Relaxed structures: Im-3m Na(110) on F-43m ZnSe(110)

11 cells of Na(110) on 6 of ZnSe(110), with [1-13] along [1-1-2]; the film is strained by −0.4% and −0.4% in the plane and +0.5% along its normal. The learned potential PET-MAD placed the film on the substrate, for up to three pairs of terminations. DFT then relaxed up to 6 Å on each side of the interface, with the rest of the substrate held and the rest of the film rigid, and the same atoms of each slab alone.

The strained slab of Im-3m Na(110) alone (Na44), relaxed in r2SCAN+rVV10:
44
Lattice="3.9914 5.6447 0 -15.9657 11.2894 0 0 0 22.4" pbc="T T F"
Na -0.436 2.416 6.811
Na -2.95 5.004 6.811
Na 0.323 6.518 6.797
Na -5.485 7.58 6.834
Na -11.281 8.593 6.809
Na -2.206 9.113 6.801
Na -8.003 10.122 6.771
Na -13.814 11.15 6.807
Na -4.759 11.669 6.819
Na -10.533 12.677 6.804
Na -13.111 15.243 6.804
Na -3.326 2.931 9.673
Na -0.047 4.489 9.681
Na -5.837 5.519 9.694
Na 3.23 6.027 9.699
Na -2.582 7.061 9.67
Na -8.397 8.088 9.676
Na -5.117 9.639 9.705
Na -10.932 10.638 9.69
Na -7.682 12.176 9.675
Na -13.473 13.21 9.69
Na -10.224 14.747 9.682
Na -0.408 2.423 12.688
Na -2.948 4.989 12.688
Na 0.317 6.529 12.688
Na -5.488 7.555 12.688
Na -11.294 8.581 12.688
Na -2.223 9.094 12.688
Na -8.028 10.121 12.688
Na -13.834 11.147 12.688
Na -4.763 11.66 12.688
Na -10.568 12.687 12.688
Na -13.108 15.252 12.688
Na -3.311 2.941 15.659
Na -0.045 4.48 15.659
Na -5.851 5.506 15.659
Na 3.22 6.019 15.659
Na -2.585 7.046 15.659
Na -8.391 8.072 15.659
Na -5.125 9.612 15.659
Na -10.931 10.638 15.659
Na -7.665 12.177 15.659
Na -13.471 13.204 15.659
Na -10.205 14.743 15.659
